Relaxed point defects in Pt6B (C2/c)

Each is one defect in a periodic cell, named by the atoms that it adds and removes. Nearby atoms may have rearranged, and its site needn't be the most stable one. Unless it was free, the lattice is the bulk crystal's, which may come from another functional.

One interstitial C atom (B8CPt48), relaxed in r2SCAN with the lattice free:
57
Lattice="-4.9974 -8.5732 0.0263 -5.0164 8.5843 0.076 -3.2545 -0.0229 -9.4702" pbc="T T T"
Pt -7.878 -7.879 -8.377
Pt -7.855 -5.031 -8.407
Pt -10.416 -3.617 -8.283
Pt -7.82 -2.131 -8.264
Pt -10.282 -0.82 -8.323
Pt -5.29 -0.779 -8.295
Pt -7.891 0.696 -8.294
Pt -10.317 2.135 -8.266
Pt -5.313 2.147 -8.34
Pt -5.41 -3.609 -8.239
Pt -7.83 3.519 -8.239
Pt -7.795 6.466 -8.202
B -8.705 -3.637 -7.075
B -11.172 0.572 -7.105
B -6.178 0.703 -7.087
B -8.69 4.984 -7.003
Pt -7.093 -6.368 -6.117
Pt -7.002 -3.538 -5.863
Pt -4.539 -2.104 -5.862
Pt -7.071 -0.748 -5.876
Pt -4.478 0.713 -5.885
Pt -7.106 2.16 -5.856
Pt -4.618 3.52 -5.861
Pt -9.584 -2.15 -5.842
Pt -9.503 0.686 -5.846
Pt -9.602 3.526 -5.796
Pt -7 4.987 -5.788
Pt -7.056 7.818 -5.795
C -7.104 -6.406 -4.183
Pt -6.09 -7.931 -3.56
Pt -6.151 -2.068 -3.574
Pt -8.744 -0.756 -3.562
Pt -3.759 -0.662 -3.561
Pt -6.303 0.783 -3.565
Pt -6.23 -4.807 -3.525
Pt -8.692 -3.538 -3.53
Pt -3.656 -3.462 -3.549
Pt -3.903 2.103 -3.497
Pt -8.751 2.159 -3.515
Pt -6.337 3.589 -3.505
Pt -6.163 6.377 -3.482
B -4.477 -4.929 -2.297
B -2.092 -0.793 -2.314
B -7.081 -0.692 -2.287
B -4.661 3.729 -2.256
Pt -5.453 -6.432 -1.196
Pt -5.466 -3.465 -1.135
Pt -7.976 -2.165 -1.103
Pt -2.971 -2.179 -1.066
Pt -5.35 -0.67 -1.12
Pt -7.963 0.794 -1.113
Pt -2.926 0.755 -1.147
Pt -5.447 2.141 -1.085
Pt -2.891 3.592 -1.134
Pt -5.367 7.869 -1.073
Pt -7.823 3.61 -1.033
Pt -5.478 5.109 -0.981
